Relaxed point defects in YPrPd2 (Pmmn)

Each is one defect in a periodic cell, named by the atoms that it adds and removes. Nearby atoms may have rearranged, and its site needn't be the most stable one. Unless it was free, the lattice is the bulk crystal's, which may come from another functional.

One interstitial H atom (HPd8Pr4Y4), relaxed in r2SCAN with the lattice free:
17
Lattice="0.0001 -4.5424 -10.9352 -3.8189 -0.0001 10.9352 0.0001 0.0001 -21.8704" pbc="T T T"
Pd -1.017 -3.419 -25.379
Y -1.017 -1.187 -20.74
Pd -2.926 -3.459 -20.172
Pr -1.017 -3.281 -17.689
H -1.017 -1.187 -16.555
Pr -2.912 -1.187 -15.149
Pd -1.017 -3.498 -14.444
Pd -1.017 -1.187 -12.673
Y -2.926 -3.459 -12.131
Y -1.017 -1.187 -9.789
Pd -2.926 -3.459 -9.236
Pd -2.717 -1.187 -7.475
Pr -1.017 -3.636 -6.754
Pr -2.941 -1.187 -4.214
Pd -1.017 -1.187 -1.705
Y -2.926 -3.459 -1.196
Pd -3.135 -1.187 3.46
